Relaxed structures from a DFT study of these cases:
- an O dangling bond (backed by one Hf) with F in place of the O near the interface of amorphous HfO2 on monolayer WSe2
- an O dangling bond (backed by one Hf) near the interface of amorphous HfO2 on monolayer WSe2

They can include metastable forms and reference structures, such as a clean host or a free molecule. Learned potentials proposed many of the starting structures, and made any amorphous part.

A periodic cell (FH7Hf50O103Se32W16), relaxed in r2SCAN+rVV10:
209
Lattice="13.1978 0 0 0 11.4296 0 0 0 20.1295" pbc="T T T"
Se 6.981 3.524 1.54
Se 8.652 6.415 1.535
Se 2.02 0.665 1.632
Se 5.319 0.696 1.61
Se 8.667 0.674 1.557
Se 11.961 0.677 1.601
Se 0.391 3.524 1.593
Se 3.652 3.499 1.613
Se 10.329 3.521 1.558
Se 2.023 6.401 1.604
Se 5.29 6.393 1.562
Se 11.963 6.388 1.577
Se 0.392 9.253 1.604
Se 3.65 9.293 1.62
Se 7.011 9.279 1.566
Se 10.319 9.264 1.576
W 8.657 2.588 3.205
W 3.661 5.425 3.244
W 6.993 5.445 3.183
W 10.299 5.436 3.211
W 5.333 8.325 3.211
W 8.654 8.314 3.22
W 7.013 11.177 3.236
W 2.017 2.566 3.29
W 5.342 2.607 3.255
W 11.939 2.579 3.265
W 0.376 5.433 3.258
W 2.035 8.303 3.279
W 11.941 8.287 3.255
W 0.384 11.147 3.297
W 3.68 11.167 3.3
W 10.302 11.162 3.253
Se 5.342 6.4 4.833
Se 5.38 0.711 4.936
Se 8.653 0.703 4.904
Se 0.366 3.545 4.941
Se 3.671 3.535 4.925
Se 7.031 3.564 4.859
Se 10.274 3.55 4.897
Se 2.018 6.385 4.915
Se 8.635 6.389 4.852
Se 11.917 6.381 4.921
Se 0.378 9.231 4.95
Se 3.709 9.241 4.937
Se 10.286 9.249 4.916
Se 6.996 9.256 4.884
Se 2.027 0.67 4.978
Se 11.93 0.682 4.951
H 5.821 6.666 7.047
H 2.797 5.658 7.223
O 5.454 3.439 7.264
H 8.492 7.029 7.319
O 1.01 2.213 7.722
O 3.529 6.075 7.698
F 0.213 10.806 7.706
O 10.991 2.501 7.82
O 6.133 6.312 7.894
O 8.401 7.721 7.99
Hf 5.968 1.725 8.087
O 2.821 9.39 8.177
O 4.029 0.964 8.262
O 7.976 1.357 8.448
O 13.105 5.051 8.494
Hf 12.716 3.165 8.598
O 1.052 7.677 8.564
Hf 5.005 4.704 8.734
O 11.944 8.667 8.898
O 6.032 11.146 8.942
O 10.687 6.407 9.023
Hf 2.392 1.896 9.053
Hf 3.018 7.526 9.107
Hf 0.668 9.631 9.148
O 3.188 3.802 9.162
Hf 9.937 2.023 9.349
Hf 10.014 8.275 9.3
O 5.016 8.543 9.315
Hf 4.073 10.49 9.274
Hf 6.835 7.479 9.476
O 8.779 3.75 9.595
Hf 12.734 6.692 9.558
O 5.817 2.894 9.703
O 9.877 11.203 9.71
O 8.111 9.197 9.845
O 2.085 11.399 9.779
Hf 7.814 11.229 9.874
O 0.838 2.903 10.23
O 6.513 5.462 10.186
O 4.122 6.088 10.202
O 11.754 1.33 10.272
O 11.299 3.641 10.333
Hf 9.926 5.186 10.59
O 1.662 6.238 10.615
O 2.278 9.04 10.608
O 8.798 7.033 10.719
O 13.063 10.583 10.922
Hf 7.306 3.332 11.015
Hf 2.352 4.348 11.009
O 8.387 1.452 11.085
O 3.167 2.09 11.119
O 13.138 8.041 11.17
O 10.499 8.977 11.21
O 4.272 10.771 11.347
Hf 11.163 11.105 11.346
O 11.585 6.079 11.386
O 6.389 7.846 11.572
O 7.063 10.5 11.681
Hf 12.627 2.649 11.803
Hf 1.714 11.027 11.828
Hf 5.24 6.067 11.896
O 8.859 4.351 12.113
Hf 1.735 7.746 12.125
Hf 8.448 8.743 12.063
O 6.289 1.91 12.287
Hf 4.387 1.294 12.422
O 0.868 4.225 12.383
O 3.761 4.687 12.378
O 6.334 4.439 12.524
O 3.823 7.812 12.46
Hf 11.704 7.665 12.648
Hf 5.275 9.374 12.596
O 0.757 1.248 12.662
O 11.255 1.241 12.742
O 9.372 10.667 12.867
Hf 7.639 0.525 13.116
O 1.367 9.512 13.152
O 11.778 3.715 13.343
O 2.954 0.172 13.367
O 9.745 8.052 13.496
O 0.444 7.092 13.582
O 5.604 11.299 13.613
O 7.146 8.936 13.698
O 11.91 9.536 13.66
O 8.556 2.256 13.79
Hf 7.852 4.231 13.93
O 3.692 2.486 13.984
Hf 0.031 5.052 14.131
O 7.983 6.234 14.089
O 11.443 6.204 14.145
O 5.231 6.312 14.061
Hf 10.53 2.406 14.253
Hf 4.282 4.364 14.43
Hf 1.876 1.542 14.467
O 2.679 5.599 14.594
O 4.795 9.005 14.623
O 0.689 3.137 14.841
Hf 10.229 10.043 14.778
O 6.242 3.887 15.077
O 9.608 4.266 15.138
Hf 6.638 7.54 15.085
Hf 0.34 9.42 15.05
O 7.707 11.348 15.103
Hf 9.755 6.501 15.153
O 10.218 0.66 15.298
Hf 3.494 7.294 15.261
O 1.22 11.25 15.444
Hf 5.63 10.739 15.554
O 2.05 8.596 15.774
O 10.16 8.358 15.933
O 11.929 10.32 16.023
O 11.506 2.604 16.101
O 13.147 5.198 16.154
O 7.95 6.844 16.437
O 5.192 7.108 16.41
O 2.291 2.088 16.479
O 4.225 3.99 16.53
O 6.071 1.142 16.629
O 6.679 9.35 16.587
O 12.882 8.025 16.832
O 4.013 11.075 16.805
Hf 8.312 0.783 16.927
O 8.134 2.867 16.868
Hf 0.243 3.228 16.901
Hf 11.402 0.585 17.139
Hf 6.2 3.402 17.072
O 10.211 5.845 17.09
O 2.95 6.594 17.085
O 9.614 10.608 17.161
Hf 10.097 3.733 17.26
Hf 1.95 0.157 17.411
O 0.088 1.197 17.602
Hf 1.679 8.016 17.835
Hf 10.814 8.914 17.79
Hf 12.373 6.131 17.908
O 9.969 1.692 17.992
O 6.451 5.145 18.048
Hf 3.216 3.125 18.087
O 11.903 4.105 18.17
Hf 4.739 6.489 18.235
Hf 8.171 6.44 18.322
O 1.389 9.961 18.317
Hf 5.087 0.508 18.413
O 1.423 3.784 18.37
O 7.315 0.064 18.53
Hf 7.092 9.439 18.543
O 8.874 8.377 18.595
O 5.234 2.583 18.658
O 11.74 10.555 18.705
O 3.12 1.135 18.789
O 9.009 4.581 18.925
O 0.803 6.625 18.886
O 11.274 7.419 18.939
O 6.464 7.506 18.905
O 3.605 8.097 18.932
H 12.682 10.435 18.931
O 3.631 4.979 19.146
H 2.71 5.295 19.241
H 4.107 8.928 19.157
O 5.27 10.099 19.158
H 8.482 3.993 19.483

A periodic cell (FH7Hf50O103Se32W16), relaxed in HSE06+D3(BJ):
209
Lattice="13.1978 0 0 0 11.4296 0 0 0 20.1295" pbc="T T T"
Se 2.04 0.684 1.635
Se 5.334 0.715 1.622
Se 8.681 0.695 1.563
Se 11.977 0.695 1.602
Se 0.409 3.545 1.598
Se 3.673 3.523 1.622
Se 6.996 3.544 1.554
Se 10.344 3.541 1.567
Se 2.041 6.419 1.614
Se 5.306 6.411 1.581
Se 8.666 6.43 1.551
Se 11.978 6.407 1.585
Se 0.412 9.271 1.612
Se 3.666 9.309 1.629
Se 7.025 9.295 1.58
Se 10.333 9.281 1.584
W 8.672 2.607 3.201
W 3.678 5.444 3.245
W 7.009 5.462 3.185
W 10.315 5.455 3.207
W 5.348 8.343 3.211
W 8.669 8.33 3.215
W 11.958 8.306 3.246
W 7.029 11.195 3.229
W 10.317 11.181 3.242
W 2.036 2.587 3.279
W 5.358 2.627 3.251
W 11.956 2.597 3.253
W 0.393 5.453 3.251
W 2.053 8.321 3.275
W 0.401 11.167 3.284
W 3.695 11.184 3.292
Se 7.046 3.58 4.847
Se 5.359 6.422 4.822
Se 8.654 6.408 4.838
Se 5.395 0.727 4.911
Se 8.67 0.721 4.881
Se 11.946 0.7 4.923
Se 0.385 3.562 4.915
Se 3.687 3.552 4.906
Se 10.292 3.567 4.876
Se 2.034 6.402 4.899
Se 11.935 6.401 4.899
Se 0.394 9.253 4.925
Se 3.723 9.261 4.919
Se 7.013 9.277 4.865
Se 10.303 9.269 4.892
Se 2.04 0.691 4.951
H 5.888 6.538 7.025
H 2.828 5.672 7.194
O 5.439 3.437 7.271
H 8.394 7.031 7.343
O 1.015 2.25 7.722
O 3.534 6.065 7.715
F 0.147 10.776 7.733
O 10.979 2.471 7.821
O 6.179 6.224 7.89
O 8.309 7.727 8.002
Hf 5.961 1.711 8.066
O 3.997 0.975 8.242
O 2.739 9.406 8.201
O 7.966 1.319 8.425
O 13.051 5.045 8.489
Hf 12.688 3.16 8.591
O 1.03 7.634 8.603
Hf 5.012 4.675 8.761
O 11.886 8.614 8.884
O 10.597 6.384 8.975
O 5.996 11.185 8.955
Hf 2.382 1.915 9.053
Hf 3.03 7.539 9.087
Hf 0.641 9.586 9.149
O 3.178 3.847 9.223
O 5.014 8.647 9.194
Hf 9.896 1.99 9.331
Hf 9.927 8.249 9.3
Hf 4.037 10.518 9.263
Hf 12.628 6.692 9.506
Hf 6.704 7.468 9.478
O 8.75 3.699 9.595
O 5.801 2.844 9.694
O 9.836 11.158 9.704
O 2.068 -0.001 9.808
O 8.048 9.173 9.856
Hf 7.778 11.211 9.876
O 4.433 6.362 10.087
O 0.788 2.86 10.228
O 6.55 5.335 10.245
O 11.686 1.297 10.296
O 11.266 3.62 10.322
Hf 9.869 5.162 10.554
O 1.915 6.214 10.636
O 2.257 9.05 10.63
O 8.781 7.025 10.725
O 13.016 10.534 10.918
Hf 7.263 3.324 11.028
O 8.361 1.42 11.075
O 3.153 2.135 11.13
Hf 2.295 4.251 11.077
O 13.156 7.948 11.133
O 10.475 8.955 11.206
O 11.524 6.078 11.328
O 4.297 10.765 11.33
Hf 11.112 11.07 11.344
O 6.377 7.852 11.569
O 7.062 10.484 11.702
Hf 12.561 2.595 11.796
Hf 1.652 10.978 11.832
Hf 5.272 6.061 11.912
O 8.805 4.355 12.094
Hf 1.758 7.698 12.109
Hf 8.434 8.726 12.066
O 6.269 1.88 12.287
O 3.774 4.73 12.315
Hf 4.37 1.257 12.394
O 0.792 4.188 12.385
O 3.826 7.818 12.501
O 6.285 4.393 12.602
Hf 11.704 7.627 12.624
Hf 5.273 9.37 12.621
O 0.726 1.22 12.654
O 11.242 1.185 12.77
O 9.368 10.647 12.876
Hf 7.624 0.512 13.119
O 1.343 9.461 13.161
O 2.922 0.162 13.326
O 11.711 3.67 13.324
O 0.442 6.976 13.508
O 9.75 8.06 13.511
O 5.579 11.287 13.624
O 7.142 8.919 13.697
O 11.932 9.471 13.669
O 8.555 2.245 13.772
O 3.677 2.482 13.941
Hf 7.876 4.226 13.938
Hf 13.146 5.002 14.116
O 8 6.227 14.112
O 11.408 6.182 14.111
O 5.276 6.325 14.062
Hf 10.511 2.354 14.274
Hf 1.865 1.54 14.444
Hf 4.367 4.331 14.392
O 2.791 5.553 14.607
O 4.819 8.997 14.652
O 0.642 3.098 14.83
Hf 10.268 9.998 14.757
O 6.297 3.883 15.116
Hf 6.652 7.545 15.106
Hf 0.361 9.416 15.063
O 7.671 11.364 15.111
O 9.607 4.239 15.153
Hf 9.754 6.493 15.174
O 10.182 0.617 15.327
Hf 3.531 7.266 15.256
O 1.243 11.241 15.435
Hf 5.633 10.739 15.572
O 2.058 8.552 15.752
O 10.177 8.348 15.949
O 11.935 10.324 16.001
O 11.487 2.569 16.113
O 13.119 5.17 16.133
O 5.214 7.087 16.422
O 2.282 2.077 16.453
O 4.263 3.932 16.499
O 7.968 6.855 16.455
O 6.683 9.359 16.613
O 6.079 1.133 16.664
O 12.907 8.005 16.819
O 4.024 11.08 16.822
Hf 8.313 0.76 16.945
O 8.145 2.837 16.9
Hf 0.231 3.207 16.896
Hf 6.217 3.39 17.099
O 10.209 5.819 17.093
O 2.976 6.595 17.09
Hf 11.395 0.555 17.157
O 9.617 10.598 17.225
Hf 10.098 3.709 17.282
Hf 1.955 0.161 17.401
O 0.086 1.183 17.592
Hf 1.687 8.003 17.821
Hf 10.778 8.901 17.821
Hf 12.381 6.126 17.892
O 9.976 1.674 18.011
Hf 3.224 3.119 18.055
O 6.456 5.143 18.062
O 11.91 4.094 18.164
Hf 4.742 6.491 18.248
O 1.434 3.777 18.334
Hf 8.163 6.43 18.337
O 1.388 9.952 18.277
Hf 5.091 0.506 18.433
O 7.313 0.05 18.555
O 8.864 8.365 18.631
Hf 7.081 9.435 18.572
O 5.227 2.578 18.67
O 11.784 10.513 18.696
O 3.118 1.143 18.775
O 9.008 4.579 18.942
O 0.805 6.619 18.869
O 11.272 7.393 18.93
O 6.466 7.496 18.927
O 3.604 8.092 18.945
H 12.735 10.373 18.854
O 3.638 4.963 19.132
H 2.718 5.273 19.22
H 4.103 8.919 19.166
O 5.267 10.096 19.178
H 8.498 4.002 19.519
